Relaxed structures from a DFT study of MoSi2 (I4/mmm); C11b structure, in compression along [001]

They can include metastable forms, forms that only their symmetry keeps from distorting, and reference structures, such as a clean host or a free molecule. Many lattices were held, and may come from another functional.

The crystal (MoSi2), relaxed in r2SCAN with its compressive strain held at 0.8% and its other strains free:
{"group": "I4/mmm", "cell": {"a": 3.207, "c": 7.755}, "sites": [["Mo", "2a", 0, 0, 0], ["Si", "4e", 0, 0, 0.3352]]}

The crystal (MoSi2), relaxed in r2SCAN with its compressive strain held at 2% and its other strains free:
{"group": "I4/mmm", "cell": {"a": 3.213, "c": 7.661}, "sites": [["Mo", "2a", 0, 0, 0], ["Si", "4e", 0, 0, 0.3349]]}

The crystal (MoSi2), relaxed in r2SCAN with its compressive strain held at 4% and its other strains free:
{"group": "I4/mmm", "cell": {"a": 3.226, "c": 7.505}, "sites": [["Mo", "2a", 0, 0, 0], ["Si", "4e", 0, 0, 0.3348]]}

The crystal (MoSi2), relaxed in r2SCAN with its compressive strain held at 6% and its other strains free:
{"group": "I4/mmm", "cell": {"a": 3.239, "c": 7.348}, "sites": [["Mo", "2a", 0, 0, 0], ["Si", "4e", 0, 0, 0.3348]]}

The crystal (MoSi2), relaxed in r2SCAN with its compressive strain held at 8% and its other strains free:
{"group": "I4/mmm", "cell": {"a": 3.252, "c": 7.192}, "sites": [["Mo", "2a", 0, 0, 0], ["Si", "4e", 0, 0, 0.3349]]}

The crystal (MoSi2), relaxed in r2SCAN with its compressive strain held at 10% and its other strains free:
{"group": "I4/mmm", "cell": {"a": 3.271, "c": 7.036}, "sites": [["Mo", "2a", 0, 0, 0], ["Si", "4e", 0, 0, 0.3353]]}

The crystal (MoSi2), relaxed in r2SCAN with its compressive strain held at 12% and its other strains free:
{"group": "I4/mmm", "cell": {"a": 3.294, "c": 6.879}, "sites": [["Mo", "2a", 0, 0, 0], ["Si", "4e", 0, 0, 0.3359]]}

The crystal (MoSi2), relaxed in r2SCAN with its compressive strain held at 14% and its other strains free:
{"group": "I4/mmm", "cell": {"a": 3.321, "c": 6.723}, "sites": [["Mo", "2a", 0, 0, 0], ["Si", "4e", 0, 0, 0.3361]]}

The crystal (MoSi2), relaxed in r2SCAN with its compressive strain held at 16% and its other strains free:
{"group": "I4/mmm", "cell": {"a": 3.357, "c": 6.567}, "sites": [["Mo", "2a", 0, 0, 0], ["Si", "4e", 0, 0, 0.3373]]}

The crystal (MoSi2), relaxed in r2SCAN with its compressive strain held at 18% and its other strains free, with forces of up to 0.14 eV/Å left:
{"group": "I4/mmm", "cell": {"a": 3.392, "c": 6.41}, "sites": [["Mo", "2a", 0, 0, 0], ["Si", "4e", 0, 0, 0.3381]]}

The crystal (MoSi2), relaxed in r2SCAN with its compressive strain held at 22% and its other strains free, with forces of up to 0.22 eV/Å left:
{"group": "I4/mmm", "cell": {"a": 3.449, "c": 6.098}, "sites": [["Mo", "2a", 0, 0, 0], ["Si", "4e", 0, 0, 0.3379]]}

The crystal (MoSi2), relaxed in r2SCAN with its compressive strain held at 24% and its other strains free, with forces of up to 0.26 eV/Å left:
{"group": "I4/mmm", "cell": {"a": 3.475, "c": 5.941}, "sites": [["Mo", "2a", 0, 0, 0], ["Si", "4e", 0, 0, 0.3387]]}

The crystal (MoSi2), relaxed in PBEsol with its compressive strain held at 0.8% and its other strains free:
{"group": "I4/mmm", "cell": {"a": 3.196, "c": 7.761}, "sites": [["Mo", "2a", 0, 0, 0], ["Si", "4e", 0, 0, 0.335]]}

The crystal (MoSi2), relaxed in PBEsol with its compressive strain held at 2% and its other strains free:
{"group": "I4/mmm", "cell": {"a": 3.203, "c": 7.667}, "sites": [["Mo", "2a", 0, 0, 0], ["Si", "4e", 0, 0, 0.3347]]}

The crystal (MoSi2), relaxed in PBEsol with its compressive strain held at 4% and its other strains free:
{"group": "I4/mmm", "cell": {"a": 3.215, "c": 7.511}, "sites": [["Mo", "2a", 0, 0, 0], ["Si", "4e", 0, 0, 0.3346]]}

The crystal (MoSi2), relaxed in PBEsol with its compressive strain held at 6% and its other strains free:
{"group": "I4/mmm", "cell": {"a": 3.228, "c": 7.354}, "sites": [["Mo", "2a", 0, 0, 0], ["Si", "4e", 0, 0, 0.3346]]}

The crystal (MoSi2), relaxed in PBEsol with its compressive strain held at 8% and its other strains free:
{"group": "I4/mmm", "cell": {"a": 3.242, "c": 7.198}, "sites": [["Mo", "2a", 0, 0, 0], ["Si", "4e", 0, 0, 0.3347]]}

The crystal (MoSi2), relaxed in PBEsol with its compressive strain held at 10% and its other strains free:
{"group": "I4/mmm", "cell": {"a": 3.256, "c": 7.041}, "sites": [["Mo", "2a", 0, 0, 0], ["Si", "4e", 0, 0, 0.3349]]}

The crystal (MoSi2), relaxed in PBEsol with its compressive strain held at 12% and its other strains free, with forces of up to 0.11 eV/Å left:
{"group": "I4/mmm", "cell": {"a": 3.28, "c": 6.885}, "sites": [["Mo", "2a", 0, 0, 0], ["Si", "4e", 0, 0, 0.3358]]}

The crystal (MoSi2), relaxed in PBEsol with its compressive strain held at 14% and its other strains free, with forces of up to 0.18 eV/Å left:
{"group": "I4/mmm", "cell": {"a": 3.307, "c": 6.728}, "sites": [["Mo", "2a", 0, 0, 0], ["Si", "4e", 0, 0, 0.3365]]}

The crystal (MoSi2), relaxed in PBEsol with its compressive strain held at 16% and its other strains free, with forces of up to 0.18 eV/Å left:
{"group": "I4/mmm", "cell": {"a": 3.339, "c": 6.572}, "sites": [["Mo", "2a", 0, 0, 0], ["Si", "4e", 0, 0, 0.3372]]}

The crystal (MoSi2), relaxed in PBEsol with its compressive strain held at 18% and its other strains free:
{"group": "I4/mmm", "cell": {"a": 3.38, "c": 6.415}, "sites": [["Mo", "2a", 0, 0, 0], ["Si", "4e", 0, 0, 0.3375]]}

The crystal (MoSi2), relaxed in PBEsol with its compressive strain held at 20% and its other strains free, with forces of up to 0.24 eV/Å left:
{"group": "I4/mmm", "cell": {"a": 3.412, "c": 6.259}, "sites": [["Mo", "2a", 0, 0, 0], ["Si", "4e", 0, 0, 0.3385]]}

The crystal (MoSi2), relaxed in PBEsol with its compressive strain held at 26% and its other strains free, with forces of up to 0.15 eV/Å left:
{"group": "I4/mmm", "cell": {"a": 3.475, "c": 5.789}, "sites": [["Mo", "2a", 0, 0, 0], ["Si", "4e", 0, 0, 0.3379]]}

The crystal (MoSi2), relaxed in RPBE with its compressive strain held at 0.8% and its other strains free:
{"group": "I4/mmm", "cell": {"a": 3.234, "c": 7.836}, "sites": [["Mo", "2a", 0, 0, 0], ["Si", "4e", 0, 0, 0.3349]]}

The crystal (MoSi2), relaxed in RPBE with its compressive strain held at 2% and its other strains free:
{"group": "I4/mmm", "cell": {"a": 3.241, "c": 7.741}, "sites": [["Mo", "2a", 0, 0, 0], ["Si", "4e", 0, 0, 0.3347]]}

The crystal (MoSi2), relaxed in RPBE with its compressive strain held at 4% and its other strains free:
{"group": "I4/mmm", "cell": {"a": 3.253, "c": 7.583}, "sites": [["Mo", "2a", 0, 0, 0], ["Si", "4e", 0, 0, 0.3346]]}

The crystal (MoSi2), relaxed in RPBE with its compressive strain held at 6% and its other strains free:
{"group": "I4/mmm", "cell": {"a": 3.266, "c": 7.425}, "sites": [["Mo", "2a", 0, 0, 0], ["Si", "4e", 0, 0, 0.3346]]}

The crystal (MoSi2), relaxed in RPBE with its compressive strain held at 8% and its other strains free:
{"group": "I4/mmm", "cell": {"a": 3.279, "c": 7.267}, "sites": [["Mo", "2a", 0, 0, 0], ["Si", "4e", 0, 0, 0.3347]]}

The crystal (MoSi2), relaxed in RPBE with its compressive strain held at 10% and its other strains free:
{"group": "I4/mmm", "cell": {"a": 3.294, "c": 7.109}, "sites": [["Mo", "2a", 0, 0, 0], ["Si", "4e", 0, 0, 0.3349]]}

The crystal (MoSi2), relaxed in RPBE with its compressive strain held at 12% and its other strains free:
{"group": "I4/mmm", "cell": {"a": 3.318, "c": 6.951}, "sites": [["Mo", "2a", 0, 0, 0], ["Si", "4e", 0, 0, 0.3358]]}

The crystal (MoSi2), relaxed in RPBE with its compressive strain held at 14% and its other strains free, with forces of up to 0.13 eV/Å left:
{"group": "I4/mmm", "cell": {"a": 3.348, "c": 6.793}, "sites": [["Mo", "2a", 0, 0, 0], ["Si", "4e", 0, 0, 0.3358]]}

The crystal (MoSi2), relaxed in RPBE with its compressive strain held at 16% and its other strains free, with forces of up to 0.27 eV/Å left:
{"group": "I4/mmm", "cell": {"a": 3.384, "c": 6.635}, "sites": [["Mo", "2a", 0, 0, 0], ["Si", "4e", 0, 0, 0.3362]]}

The crystal (MoSi2), relaxed in RPBE with its compressive strain held at 18% and its other strains free:
{"group": "I4/mmm", "cell": {"a": 3.42, "c": 6.477}, "sites": [["Mo", "2a", 0, 0, 0], ["Si", "4e", 0, 0, 0.3379]]}

The crystal (MoSi2), relaxed in RPBE with its compressive strain held at 22% and its other strains free, with forces of up to 0.11 eV/Å left:
{"group": "I4/mmm", "cell": {"a": 3.479, "c": 6.161}, "sites": [["Mo", "2a", 0, 0, 0], ["Si", "4e", 0, 0, 0.3382]]}

The crystal (MoSi2), relaxed in RPBE with its compressive strain held at 24% and its other strains free:
{"group": "I4/mmm", "cell": {"a": 3.493, "c": 6.003}, "sites": [["Mo", "2a", 0, 0, 0], ["Si", "4e", 0, 0, 0.3386]]}

The crystal (MoSi2), relaxed in RPBE with its compressive strain held at 26% and its other strains free, with forces of up to 0.25 eV/Å left:
{"group": "I4/mmm", "cell": {"a": 3.521, "c": 5.845}, "sites": [["Mo", "2a", 0, 0, 0], ["Si", "4e", 0, 0, 0.338]]}
